Relaxed structures: amorphous Si15Se57.8Te27.2

A learned potential made each cell by melting and quenching, and set its density. DFT then relaxed only the atoms.

A cell of the glass (Se47Si12Te22), relaxed in r2SCAN-D3:
81
Lattice="13.9498 0 0 0 13.9498 0 0 0 13.9498" pbc="T T T"
Se 6.279 6.62 0.234
Se 5.533 10.129 0.369
Se 9.025 8.821 0.548
Se 1.97 8.907 0.47
Te 10.325 13.877 0.706
Se 1.555 3.408 0.803
Te 6.46 2.565 0.957
Si 6.888 8.532 1.276
Te 6.818 12.076 1.387
Si 0.244 7.99 1.656
Te 9.458 2.179 2.171
Se 12.919 9.78 2.303
Se 0.81 1.826 2.437
Se 3.376 13.922 2.943
Se 5.121 2.622 2.961
Se 10.896 6.842 3.038
Se 1.542 12.373 3.186
Se 4.153 5.936 3.34
Se 0.671 6.532 3.371
Se 6.906 8.681 3.554
Te 5.388 12.514 3.703
Si 11.572 8.832 3.898
Se 9.543 0.435 4.142
Te 7.602 4.677 4.055
Se 3.101 9.422 4.069
Se 10.049 10.536 4.109
Si 6.065 6.706 4.288
Si 2.599 7.283 4.365
Te 1.685 2.656 4.633
Te 9.916 5.671 5.133
Se 7.764 0.963 5.589
Se 13.595 3.844 5.561
Te 0.989 12.422 5.629
Se 12.62 8.552 5.929
Se 9.152 9.861 6.187
Te 12.163 1.88 6.299
Se 2.163 6.531 6.509
Se 5.946 7.369 6.491
Te 2.482 10.258 6.595
Te 4.61 0.023 6.803
Se 4.803 3.884 7.093
Si 11.23 9.92 7.14
Si 4.254 6.111 7.345
Se 11.981 12.075 7.292
Te 5.179 11.428 7.501
Te 8.563 1.765 7.873
Se 8.722 4.273 8.026
Se 11.093 4.711 8.441
Te 2.614 0.861 8.547
Se 13.022 1.489 8.594
Si 3.677 3.088 8.94
Se 1.564 11.399 9.08
Te 10.163 12.651 9.12
Se 11.235 8.884 9.18
Se 1.75 4.246 9.45
Se 4.479 6.843 9.506
Te 7.07 12.363 9.697
Se 11.772 3.171 9.95
Si 9.983 10.422 10.349
Se 5.41 3.172 10.436
Si 2.579 6.084 10.517
Se 7.789 9.78 10.49
Se 0.915 7.661 10.702
Te 3.269 10.511 10.687
Se 8.629 7.226 11.08
Se 4.868 12.402 11.238
Te 13.214 11.194 11.432
Se 8.862 4.017 11.583
Te 0.645 1.083 11.826
Se 8.58 1.744 12.001
Se 10.819 0.977 12.439
Se 4.27 2.545 12.416
Se 10.873 10.642 12.439
Se 2.997 5.788 12.738
Si 1.273 7.292 12.94
Se 0.258 12.805 13.09
Se 13.751 2.998 13.277
Si 8.383 7.007 13.265
Te 5.37 0.385 13.384
Te 9.791 4.93 13.816
Se 13.267 6.699 13.944

A cell of the glass (Se46Si12Te22), relaxed in r2SCAN-D3:
80
Lattice="13.8928 0 0 0 13.8928 0 0 0 13.8928" pbc="T T T"
Se 3.389 6.067 0.115
Si 12.753 12.734 0.148
Se 11.414 0.678 0.412
Si 2.57 8.062 0.911
Se 7.803 12.013 1.59
Se 5.849 1.537 1.671
Se 7.383 6.813 1.837
Se 0.458 7.93 1.793
Se 3.941 12.56 1.888
Te 8.196 2.536 2.119
Se 4.386 8.591 2.205
Se 13.524 12.506 2.265
Si 6.055 13.266 2.361
Si 11.906 0.213 2.598
Te 0.473 5.571 2.836
Te 10.477 8.991 2.833
Si 3.935 10.641 3.132
Te 9.538 6.439 3.153
Se 12.646 2.193 3.451
Se 10.182 13.214 3.765
Se 1.847 10.387 3.974
Te 3.785 4.728 4.367
Se 6.422 13.141 4.632
Te 8.725 1.965 4.731
Te 5.84 10.645 4.765
Te 4.323 2.094 4.9
Se 6.09 5.702 4.916
Te 12.562 5.83 4.905
Se 1.736 12.554 4.895
Se 10.594 9.72 5.269
Se 12.864 9.612 5.81
Te 11.749 12.987 5.89
Te 12.509 1.787 5.991
Se 7.705 8.176 6.507
Te 8.199 4.1 6.617
Se 13.388 7.444 6.667
Si 5.84 6.863 6.901
Se 2.898 12.288 6.898
Se 3.826 7.961 6.957
Se 9.425 6.889 7.448
Se 8.039 11.877 7.393
Te 4.906 2.185 7.55
Se 2.073 4.907 7.858
Te 8.971 0.358 7.979
Se 10.194 3.483 8.287
Te 1.405 10.78 8.338
Te 13.592 13.001 8.595
Si 3.581 6.433 8.668
Se 10.115 8.887 8.767
Se 2.829 1.326 8.856
Se 5.753 5.728 8.87
Se 4.683 11.177 9.311
Si 2.03 3.343 9.516
Te 7.223 10.831 9.515
Te 7.078 1.044 9.828
Se 11.515 12.211 9.847
Se 13.768 2.86 10.087
Se 9.12 4.665 10.072
Se 13.127 5.127 10.413
Se 2.875 7.597 10.502
Se 13.704 9.356 10.646
Te 11.461 8.045 10.715
Se 3.334 3.94 11.297
Te 4.065 12.376 11.446
Si 12.805 11.295 11.497
Te 8.837 0.938 11.963
Si 9.067 3.421 11.996
Si 2.363 5.901 11.961
Se 6.982 7.708 12.143
Se 0.359 12.878 12.33
Se 0.145 5.708 12.507
Te 8.674 9.572 12.611
Se 7.131 4.247 12.948
Se 4.431 10.438 12.996
Se 7.354 11.674 13.16
Se 10.279 6.282 13.318
Se 2.13 9.681 13.3
Se 11.631 10.836 13.396
Se 10.736 3.969 13.497
Si 7.976 6.268 13.601

A cell of the glass (Se47Si12Te22), relaxed in r2SCAN-D3:
81
Lattice="13.9498 0 0 0 13.9498 0 0 0 13.9498" pbc="T T T"
Te 10.29 5.18 0.08
Se 13.28 10.384 0.171
Se 8.318 3.687 0.348
Te 8.766 8.735 0.372
Te 8.013 0.04 0.641
Se 3.002 11.63 0.7
Se 12.191 3.561 0.792
Se 4.327 6.48 0.981
Se 11.722 13.632 1.23
Te 1.119 1.773 1.315
Te 6.607 10.167 1.25
Si 1.214 10.514 1.49
Si 12.455 11.58 1.937
Se 1.474 8.352 2.251
Te 3.554 2.508 2.408
Se 7.424 12.313 2.414
Se 7.06 6.764 2.517
Se 3.763 8.186 2.611
Se 3.384 4.976 2.706
Te 7.414 4.339 2.763
Se 10.797 10.336 2.877
Te 10.861 6.73 3.22
Se 0.385 11.78 3.228
Te 11.198 0.317 3.689
Te 10.184 4.123 3.929
Se 13.428 1.275 4.503
Te 13.176 3.841 4.558
Te 3.381 13.127 4.682
Se 7.947 1.334 4.795
Se 4.591 10.868 4.796
Te 10.508 11.363 5.239
Se 12.256 7.368 5.282
Se 5.932 2.345 5.433
Se 2.496 5.541 5.783
Se 9.104 9.381 6.055
Se 1.482 9.231 6.35
Te 4.638 0.537 6.679
Si 3.568 10.115 6.72
Te 9.702 1.159 6.763
Si 10.75 8.055 6.867
Si 2.599 7.416 7.105
Te 12.829 4.088 7.311
Se 4.724 8.229 7.323
Se 8.554 12.99 7.64
Se 9.633 6.179 7.67
Si 2.338 4.616 7.869
Se 0.966 2.802 7.977
Se 12.327 0.179 8.094
Te 1.152 12.671 8.12
Se 12.265 8.972 8.29
Se 4.485 4.038 8.383
Se 3.584 11.678 8.367
Se 1.645 6.494 8.99
Se 11.112 10.704 9.441
Si 9.019 6.859 9.778
Si 8.325 13.513 9.847
Se 7.875 8.819 9.893
Si 11.974 0.438 10.247
Se 7.384 1.6 10.249
Se 7.762 5.044 10.358
Se 0.449 11.843 10.416
Te 3.545 0.678 10.657
Te 4.053 3.369 10.791
Se 6.741 12.126 10.771
Se 12.562 4.18 10.911
Si 9.874 9.413 10.877
Se 11.087 2.35 11.149
Se 10.771 7.346 11.173
Se 4.849 7.429 11.242
Se 10.175 13.2 11.159
Si 5.923 0.228 11.36
Se 13.774 13.813 11.548
Se 1.934 9 12.063
Te 6.573 5.972 12.413
Te 2.541 6.547 12.48
Se 9.755 10.574 12.831
Se 1.385 2.867 12.968
Si 13.514 4.268 13.012
Te 4.166 9.946 12.957
Se 13.893 6.467 13.308
Se 5.703 0.616 13.607

A cell of the glass (Se46Si12Te22), relaxed in r2SCAN-D3:
80
Lattice="13.8928 0 0 0 13.8928 0 0 0 13.8928" pbc="T T T"
Se 9.828 0.457 0.158
Si 7.387 11.898 0.411
Se 8.118 3.739 0.577
Te 1.795 10.744 0.604
Se 13.875 3.449 0.657
Se 5.661 13.35 0.666
Si 3.606 6.067 0.822
Se 1.488 7.001 0.843
Si 11.708 4.044 1.114
Se 5.878 3.348 1.337
Si 4.926 9.32 1.293
Se 7.163 9.855 1.381
Se 9.38 12.395 1.409
Se 11.399 6.255 1.634
Si 9.154 2.013 1.717
Si 1.062 5.016 1.876
Se 5.315 7.127 1.855
Se 3.155 4.187 2.059
Te 13.808 12.743 2.154
Te 2.049 0.511 2.58
Se 3.547 10.382 2.715
Se 10.96 2.807 2.878
Se 13.348 8.687 3.33
Se 7.862 1.155 3.395
Si 6.613 3.077 3.453
Si 12.447 6.573 3.663
Se 11.474 9.905 3.903
Se 0.274 5.124 4.014
Se 7.737 4.845 4.382
Se 12.726 13.098 4.604
Se 13.442 1.389 5.01
Se 4.887 2.866 4.961
Te 2.979 13.53 4.959
Te 7.774 8.45 5.197
Se 7.171 10.841 5.423
Se 11.112 6.392 5.498
Se 9.245 12.018 5.591
Si 6.042 4.615 5.918
Se 4.715 6.481 5.89
Te 1.409 10.919 6.005
Se 3.575 9.646 6.093
Se 1.357 1.143 6.455
Se 2.633 5.687 6.631
Te 11.627 9.829 6.602
Te 12.039 4.178 6.71
Se 13.864 8.752 6.752
Se 9.42 1.329 7.242
Te 6.745 1.441 7.315
Si 9.045 13.039 7.676
Te 7.94 7.551 7.915
Se 6.883 4.088 7.976
Te 12.525 12.435 8.025
Se 4.055 1.532 8.22
Se 6.878 12.978 8.443
Se 3.987 9.247 8.461
Te 6.466 9.587 8.965
Te 11.051 3.969 9.193
Te 2.563 5.955 9.176
Se 10.334 12.147 9.313
Te 1.331 3.446 9.449
Se 13.871 0.398 9.521
Se 12.415 8.514 9.967
Si 4.201 1.19 10.425
Te 0.888 8.778 10.666
Se 7.902 6.124 11.139
Se 3.977 12.908 11.119
Te 12.956 3.985 11.311
Se 6.182 1.684 11.492
Se 2.497 2.381 11.452
Te 5.587 7.177 11.484
Te 12.664 0.49 11.72
Se 0.833 11.23 11.854
Se 7.57 11.942 12.013
Se 12.47 11.786 12.139
Te 11.696 7.666 12.346
Si 5.865 13.447 12.282
Te 9.073 8.095 12.436
Se 4.165 5.358 12.593
Te 3.938 9.735 12.906
Se 10.663 3.637 13.063

A cell of the glass (Se47Si12Te22), relaxed in r2SCAN-D3:
81
Lattice="13.9498 0 0 0 13.9498 0 0 0 13.9498" pbc="T T T"
Se 11.132 4.922 0.242
Se 0.622 1.226 0.299
Te 4.061 13.326 0.347
Se 13.449 7.842 0.505
Se 7.846 7.951 0.517
Te 3.603 6.933 0.609
Te 10.455 10.719 0.599
Te 10.697 0.811 0.667
Se 3.776 3.346 0.822
Te 13.517 5.342 1.055
Te 8.079 0.258 1.228
Te 7.513 5.402 1.314
Se 2.189 10.13 1.576
Se 11.555 12.676 1.837
Si 9.925 5.288 2.155
Se 0.375 2.426 2.291
Se 7.149 2.684 2.59
Te 0.306 8.837 2.712
Se 1.957 12.181 2.745
Se 10.61 7.336 2.948
Se 6.055 12.333 3.328
Se 4.195 7.895 3.482
Te 7.102 10.002 3.5
Te 2.177 6.487 3.74
Se 10.507 3.803 3.789
Se 13.797 0.693 3.862
Si 8.609 2.644 4.3
Te 4.038 1.783 4.482
Se 8.777 7.319 4.482
Te 3.823 12.199 4.522
Se 4.157 4.46 4.567
Se 9.339 0.537 4.885
Se 11.215 10.053 5.069
Se 0.177 4.073 5.421
Si 0.52 1.84 5.714
Si 9.489 8.871 6.024
Se 7.621 3.266 6.284
Te 7.458 10.324 6.272
Se 2.601 1.416 6.543
Se 1.714 9.728 6.602
Se 13.068 7.217 6.723
Si 8.228 1.124 6.78
Te 3.852 4.928 7.095
Te 5.467 7.206 7.114
Se 12.019 10.893 7.121
Se 6.373 13.829 7.277
Se 13.061 1.391 7.455
Si 13.136 3.687 7.467
Si 13.603 9.272 7.525
Se 10.98 4.44 7.566
Se 9.662 7.989 8.136
Si 11.443 6.574 8.202
Se 9.752 0.878 8.493
Si 1.944 10.301 8.811
Se 1.929 12.58 8.96
Se 0.64 4.48 9.053
Se 8.4 11.239 9.235
Si 7.076 13.121 9.343
Se 5.428 4.05 9.616
Te 6.433 6.483 9.665
Se 3.723 9.161 9.672
Se 0.07 9.391 9.754
Se 8.164 1.002 10.247
Se 5.133 12.741 10.449
Se 11.832 6.69 10.46
Te 6.945 9.422 10.832
Te 11.174 12.357 10.771
Te 12.893 4.401 10.909
Se 13.021 0.134 11.307
Te 1.197 12.738 11.409
Se 2.963 2.2 11.542
Se 3.065 9.876 11.9
Se 6.146 4.08 11.967
Se 2.783 5.942 12.215
Se 8.611 7.991 12.201
Se 11.798 10.517 12.353
Si 3.936 4.045 12.558
Te 6.205 13.762 12.602
Te 5.039 8.997 13.331
Se 8.113 12.002 13.55
Si 2.869 1.546 13.716

A cell of the glass (Se45Si12Te21), relaxed in r2SCAN-D3:
78
Lattice="13.7681 0 0 0 13.7681 0 0 0 13.7681" pbc="T T T"
Si 2.844 12.677 0.105
Te 2.66 5.838 0.187
Se 4.708 0.182 0.41
Si 6.275 12.261 0.465
Te 5.045 10.057 0.793
Se 0.32 2.043 1.156
Se 8.774 4.09 1.217
Se 11.356 6.513 1.28
Si 13.649 13.514 1.284
Si 9.582 7.936 1.579
Te 10.592 1.389 1.887
Se 1.701 12.36 2.077
Se 7.747 12.532 2.206
Te 7.473 6.747 2.435
Se 11.872 12.993 2.592
Se 12.494 2.802 2.755
Te 7.468 2.554 3.028
Se 0.354 8.556 3.028
Se 10.509 9.346 3.107
Se 1.92 4.086 3.161
Si 12.04 7.632 3.168
Te 3.934 2.106 3.648
Te 6.353 8.946 3.714
Se 5.987 12.399 3.882
Se 5.649 4.058 4.151
Te 3.107 6.1 4.214
Te 10.035 4.771 4.599
Se 5.936 0.7 4.936
Se 12.065 6.273 5.05
Se 1.198 7.548 5.024
Te 1.676 1.823 5.289
Se 3.412 10.794 5.394
Se 8.069 9.219 5.586
Se 13.587 11.161 5.852
Te 8.024 5.537 6.406
Se 10.257 1.78 6.717
Se 10.138 11.931 6.676
Si 1.843 11.71 6.763
Te 12.78 1.157 7.068
Si 12.288 12.419 7.233
Se 2.191 0.132 7.288
Se 4.846 7.843 7.308
Si 4.113 10.007 7.442
Si 6.839 9.007 7.501
Te 4.966 3.329 7.716
Se 9.857 7.021 7.777
Te 7.724 2.925 7.891
Si 9.601 13.745 8.012
Se 0.469 6.836 8.289
Se 5.996 10.982 8.266
Te 13.355 4.43 8.436
Se 2.282 10.542 8.701
Se 7.551 0.299 8.786
Te 12.323 8.435 8.889
Se 8.267 8.166 9.104
Se 12.559 12.008 9.473
Se 3.969 2.346 9.867
Se 10.766 13.512 9.989
Te 0.471 3.383 10.729
Se 10.299 3.088 10.868
Se 5.405 5.67 10.896
Se 9.279 5.163 11.432
Te 12.023 7.479 11.444
Si 4.86 3.576 11.582
Te 2.516 7.195 11.565
Se 6.775 2.471 12.209
Se 12.127 3.03 12.272
Se 7.435 12.458 12.265
Se 1.604 0.178 12.406
Te 0.459 8.81 12.403
Se 10.576 10.228 12.737
Se 3.342 10.759 12.767
Si 7.758 4.376 12.938
Se 13.31 12.861 12.888
Se 6.283 6.132 13.109
Se 3.344 3.441 13.307
Se 8.778 8.862 13.439
Te 9.689 12.526 13.445
